Relaxed structures: I4/mmm NbPd3(001) on Cmm2 V2MoO8(100)

5 cells of NbPd3(001) on 1 of V2MoO8(100), with [100] along [001]; the film is strained by +2.6% and −1.5% in the plane and −0.4% along its normal. The learned potential PET-MAD placed the film on the substrate, for up to three pairs of terminations. DFT then relaxed up to 6 Å on each side of the interface, with the rest of the substrate held and the rest of the film rigid, and the same atoms of each slab alone.

The interface (13 Mo, 15 Nb, 104 O, 45 Pd and 26 V atoms), relaxed in r2SCAN+rVV10:
203
Lattice="3.9991 0 0 0 19.1983 0 0 0 48" pbc="T T F"
O 3.486 1.674 6.754
O 3.484 17.525 6.76
O 1.52 0.001 7.329
O 1.472 3.381 7.295
O 3.727 9.612 7.292
O 1.473 15.827 7.296
Mo 3.8 0.003 7.383
O 3.597 13.999 7.442
O 3.595 5.207 7.472
V 3.875 3.482 7.564
V 3.876 15.718 7.559
Mo 3.969 9.612 8.952
O 3.517 0.009 9.147
O 1.554 5.885 9.134
V 3.955 6.003 9.134
O 3.65 7.66 9.125
O 1.689 9.612 9.13
O 3.65 11.565 9.123
V 3.952 13.222 9.125
O 1.55 13.339 9.124
O 3.697 3.394 9.231
O 3.695 15.767 9.232
O 3.665 5.457 10.918
O 3.664 13.741 10.921
Mo 3.936 -0.001 11.044
O 3.606 9.604 11.048
O 1.63 19.196 10.953
V 0.039 3.548 11.11
O 1.622 3.538 11.079
V 0.038 15.648 11.111
O 1.62 15.661 11.084
O 3.609 1.826 11.171
O 3.604 17.372 11.156
O 3.535 0 12.831
O 3.65 4.011 12.831
O 1.577 5.998 12.831
V 3.973 5.99 12.831
O 3.604 7.723 12.831
O 1.603 9.599 12.831
Mo 3.897 9.599 12.831
O 3.604 11.476 12.831
O 1.577 13.2 12.831
V 3.973 13.208 12.831
O 3.65 15.187 12.831
O 1.603 0 14.658
Mo 3.897 0 14.658
O 3.604 1.877 14.658
O 1.577 3.601 14.658
V 3.973 3.609 14.658
O 3.65 5.588 14.658
O 3.535 9.599 14.658
O 3.65 13.61 14.658
O 1.577 15.597 14.658
V 3.973 15.589 14.658
O 3.604 17.322 14.658
O 3.535 0 16.485
O 3.65 4.011 16.485
O 1.577 5.998 16.485
V 3.973 5.99 16.485
O 3.604 7.723 16.485
O 1.603 9.599 16.485
Mo 3.897 9.599 16.485
O 3.604 11.476 16.485
O 1.577 13.2 16.485
V 3.973 13.208 16.485
O 3.65 15.187 16.485
O 1.603 0 18.312
Mo 3.897 0 18.312
O 3.604 1.877 18.312
O 1.577 3.601 18.312
V 3.973 3.609 18.312
O 3.65 5.588 18.312
O 3.535 9.599 18.312
O 3.65 13.61 18.312
O 1.577 15.597 18.312
V 3.973 15.589 18.312
O 3.604 17.322 18.312
O 3.535 0 20.14
O 3.65 4.011 20.14
O 1.577 5.998 20.14
V 3.973 5.99 20.14
O 3.604 7.723 20.14
O 1.603 9.599 20.14
Mo 3.897 9.599 20.14
O 3.604 11.476 20.14
O 1.577 13.2 20.14
V 3.973 13.208 20.14
O 3.65 15.187 20.14
O 1.603 0 21.967
Mo 3.897 0 21.967
O 3.604 1.877 21.967
O 1.577 3.601 21.967
V 3.973 3.609 21.967
O 3.65 5.588 21.967
O 3.535 9.599 21.967
O 3.65 13.61 21.967
O 1.577 15.597 21.967
V 3.973 15.589 21.967
O 3.604 17.322 21.967
O 3.535 0 23.794
O 3.65 4.011 23.794
O 1.577 5.998 23.794
V 3.973 5.99 23.794
O 3.604 7.723 23.794
O 1.603 9.599 23.794
Mo 3.897 9.599 23.794
O 3.604 11.476 23.794
O 1.577 13.2 23.794
V 3.973 13.208 23.794
O 3.65 15.187 23.794
V 3.939 3.595 25.544
V 3.939 15.603 25.544
O 3.588 1.91 25.608
O 1.53 3.637 25.636
O 3.618 5.678 25.649
O 3.618 13.52 25.649
O 1.531 15.561 25.636
O 3.588 17.288 25.607
O 1.6 0.001 25.663
Mo 3.893 0 25.656
O 3.621 9.6 25.708
O 3.511 4.008 27.421
V 3.872 6.034 27.391
V 3.873 13.165 27.391
O 3.512 15.19 27.421
O 3.609 0 27.488
O 1.47 6.001 27.539
O 3.501 7.724 27.55
Mo 3.843 9.599 27.515
O 3.501 11.474 27.549
O 1.47 13.2 27.539
O 1.549 9.599 27.649
V 3.935 3.711 29.1
V 3.935 15.488 29.1
O 1.574 3.651 29.237
O 1.574 15.549 29.237
O 1.476 0.001 29.326
Mo 3.236 0 29.351
O 3.598 5.57 29.482
O 3.598 13.629 29.482
O 3.546 1.956 29.593
O 3.537 9.599 29.572
O 3.546 17.243 29.593
Pd 1.527 3.836 31.428
Nb 3.484 5.757 31.37
Pd 1.486 7.612 31.362
Nb 3.47 9.6 31.37
Pd 1.486 11.588 31.362
Nb 3.484 13.442 31.37
Pd 1.527 15.364 31.428
Pd 1.347 0.001 31.461
Nb 3.455 1.964 31.584
Nb 3.455 17.236 31.583
Pd 1.465 9.6 33.336
Pd 3.466 3.886 33.445
Pd 1.464 5.778 33.408
Pd 3.471 7.68 33.352
Pd 3.471 11.52 33.352
Pd 1.464 13.423 33.409
Pd 3.466 15.314 33.444
Pd 3.428 0.001 33.466
Pd 1.446 1.937 33.452
Pd 1.446 17.264 33.451
Nb 1.452 0.001 35.445
Pd 3.454 1.938 35.425
Nb 1.468 3.868 35.429
Pd 3.463 5.799 35.404
Nb 1.465 7.696 35.398
Pd 3.461 9.6 35.377
Nb 1.465 11.504 35.398
Pd 3.463 13.402 35.404
Nb 1.468 15.333 35.429
Pd 3.454 17.262 35.425
Pd 3.462 0.001 37.388
Pd 1.462 1.921 37.373
Pd 3.462 3.84 37.388
Pd 1.462 5.76 37.373
Pd 3.462 7.68 37.388
Pd 1.462 9.6 37.373
Pd 3.462 11.52 37.388
Pd 1.462 13.44 37.373
Pd 3.462 15.359 37.388
Pd 1.462 17.279 37.373
Pd 1.458 0.003 39.38
Nb 3.463 1.924 39.403
Pd 1.458 3.842 39.38
Nb 3.463 5.764 39.403
Pd 1.458 7.682 39.38
Nb 3.463 9.604 39.403
Pd 1.458 11.522 39.38
Nb 3.463 13.443 39.403
Pd 1.458 15.361 39.38
Nb 3.463 17.283 39.403
Pd 3.462 0.003 41.236
Pd 1.463 1.923 41.24
Pd 3.462 3.842 41.236
Pd 1.463 5.762 41.24
Pd 3.462 7.682 41.236
Pd 1.463 9.602 41.24
Pd 3.462 11.522 41.236
Pd 1.463 13.442 41.24
Pd 3.462 15.361 41.236
Pd 1.463 17.281 41.24

The slab of Cmm2 V2MoO8(100) alone (13 Mo, 104 O and 26 V atoms), relaxed in r2SCAN+rVV10:
143
Lattice="3.9991 0 0 0 19.1983 0 0 0 38.4" pbc="T T F"
O 3.486 1.674 7.627
O 3.484 17.525 7.632
O 1.52 0.001 8.201
O 1.472 3.381 8.167
O 3.727 9.612 8.165
O 1.473 15.827 8.169
Mo 3.8 0.003 8.255
O 3.595 5.207 8.345
O 3.597 13.999 8.315
V 3.875 3.482 8.436
V 3.876 15.718 8.431
Mo 3.969 9.612 9.825
O 3.517 0.009 10.02
O 1.554 5.885 10.007
V 3.955 6.003 10.007
O 3.65 7.66 9.997
O 1.689 9.612 10.002
O 3.65 11.565 9.996
V 3.952 13.222 9.998
O 1.55 13.339 9.997
O 3.697 3.394 10.104
O 3.695 15.767 10.105
O 3.665 5.457 11.791
O 3.664 13.741 11.794
O 1.63 19.196 11.826
Mo 3.936 -0.001 11.917
O 3.606 9.604 11.921
O 3.609 1.826 12.044
V 0.039 3.548 11.982
O 1.622 3.538 11.952
V 0.038 15.648 11.984
O 1.62 15.661 11.957
O 3.604 17.372 12.029
O 3.535 0 13.704
O 3.65 4.011 13.704
O 1.577 5.998 13.704
V 3.973 5.99 13.704
O 3.604 7.723 13.704
O 1.603 9.599 13.704
Mo 3.897 9.599 13.704
O 3.604 11.476 13.704
O 1.577 13.2 13.704
V 3.973 13.208 13.704
O 3.65 15.187 13.704
O 1.603 0 15.531
Mo 3.897 0 15.531
O 3.604 1.877 15.531
O 1.577 3.601 15.531
V 3.973 3.609 15.531
O 3.65 5.588 15.531
O 3.535 9.599 15.531
O 3.65 13.61 15.531
O 1.577 15.597 15.531
V 3.973 15.589 15.531
O 3.604 17.322 15.531
O 3.535 0 17.358
O 3.65 4.011 17.358
O 1.577 5.998 17.358
V 3.973 5.99 17.358
O 3.604 7.723 17.358
O 1.603 9.599 17.358
Mo 3.897 9.599 17.358
O 3.604 11.476 17.358
O 1.577 13.2 17.358
V 3.973 13.208 17.358
O 3.65 15.187 17.358
O 1.603 0 19.185
Mo 3.897 0 19.185
O 3.604 1.877 19.185
O 1.577 3.601 19.185
V 3.973 3.609 19.185
O 3.65 5.588 19.185
O 3.535 9.599 19.185
O 3.65 13.61 19.185
O 1.577 15.597 19.185
V 3.973 15.589 19.185
O 3.604 17.322 19.185
O 3.535 0 21.012
O 3.65 4.011 21.012
O 1.577 5.998 21.012
V 3.973 5.99 21.012
O 3.604 7.723 21.012
O 1.603 9.599 21.012
Mo 3.897 9.599 21.012
O 3.604 11.476 21.012
O 1.577 13.2 21.012
V 3.973 13.208 21.012
O 3.65 15.187 21.012
O 1.603 0 22.839
Mo 3.897 0 22.839
O 3.604 1.877 22.839
O 1.577 3.601 22.839
V 3.973 3.609 22.839
O 3.65 5.588 22.839
O 3.535 9.599 22.839
O 3.65 13.61 22.839
O 1.577 15.597 22.839
V 3.973 15.589 22.839
O 3.604 17.322 22.839
O 3.535 0 24.666
O 3.65 4.011 24.666
O 1.577 5.998 24.666
V 3.973 5.99 24.666
O 3.604 7.723 24.666
O 1.603 9.599 24.666
Mo 3.897 9.599 24.666
O 3.604 11.476 24.666
O 1.577 13.2 24.666
V 3.973 13.208 24.666
O 3.65 15.187 24.666
O 3.64 1.832 26.281
V 0.04 3.562 26.404
O 1.623 3.57 26.434
O 3.596 9.646 26.45
V 0.052 15.617 26.384
O 1.634 15.66 26.398
O 3.64 17.374 26.403
Mo 3.935 0.002 26.468
O 1.636 0.005 26.555
O 3.664 5.479 26.584
O 3.7 13.736 26.569
O 3.635 15.603 28.25
O 3.694 3.341 28.263
O 1.554 5.987 28.335
V 3.956 6.111 28.336
O 3.54 0.089 28.353
O 3.648 7.77 28.361
O 1.641 9.756 28.372
O 3.616 11.701 28.427
V 3.3 13.38 28.414
O 1.708 13.471 28.397
Mo 3.92 9.752 28.542
V 3.885 3.514 29.926
O 3.59 5.245 29.949
V 3.918 15.758 29.943
O 1.549 0.034 30.149
Mo 3.83 0.046 30.123
O 1.513 15.903 30.119
O 1.48 3.422 30.195
O 3.684 9.678 30.204
O 3.616 14.065 30.173
O 3.513 17.547 30.722
O 3.506 1.695 30.786

The strained slab of I4/mmm NbPd3(001) alone (15 Nb and 45 Pd atoms), relaxed in r2SCAN+rVV10:
60
Lattice="3.9991 0 0 0 19.1983 0 0 0 23.04" pbc="T T F"
Pd 1.505 3.825 6.622
Pd 1.505 7.665 6.622
Pd 1.505 11.504 6.622
Pd 1.505 15.344 6.622
Pd 1.505 19.183 6.622
Nb 3.506 1.904 6.668
Nb 3.506 5.744 6.668
Nb 3.506 9.584 6.668
Nb 3.506 13.423 6.668
Nb 3.506 17.263 6.668
Pd 1.506 1.905 8.609
Pd 3.505 3.824 8.582
Pd 1.506 5.744 8.609
Pd 3.505 7.664 8.582
Pd 1.506 9.584 8.609
Pd 3.505 11.504 8.582
Pd 1.506 13.424 8.609
Pd 3.505 15.343 8.582
Pd 1.506 17.263 8.609
Pd 3.505 19.183 8.582
Pd 3.506 1.904 10.596
Nb 1.506 3.824 10.62
Pd 3.506 5.744 10.596
Nb 1.506 7.664 10.62
Pd 3.506 9.583 10.596
Nb 1.506 11.503 10.62
Pd 3.506 13.423 10.596
Nb 1.506 15.343 10.62
Pd 3.506 17.263 10.596
Nb 1.506 19.183 10.62
Pd 1.506 1.904 12.56
Pd 3.506 3.823 12.575
Pd 1.506 5.743 12.56
Pd 3.506 7.663 12.575
Pd 1.506 9.583 12.56
Pd 3.506 11.502 12.575
Pd 1.506 13.423 12.56
Pd 3.506 15.342 12.575
Pd 1.506 17.262 12.56
Pd 3.506 19.182 12.575
Nb 3.508 1.907 14.59
Pd 1.503 3.825 14.567
Nb 3.508 5.747 14.59
Pd 1.503 7.665 14.567
Nb 3.508 9.587 14.59
Pd 1.503 11.504 14.567
Nb 3.508 13.426 14.59
Pd 1.503 15.344 14.567
Nb 3.508 17.266 14.59
Pd 1.503 19.184 14.567
Pd 1.507 1.906 16.427
Pd 3.506 3.825 16.423
Pd 1.507 5.745 16.427
Pd 3.506 7.665 16.423
Pd 1.507 9.585 16.427
Pd 3.506 11.505 16.423
Pd 1.507 13.425 16.427
Pd 3.506 15.344 16.423
Pd 1.507 17.264 16.427
Pd 3.506 19.184 16.423
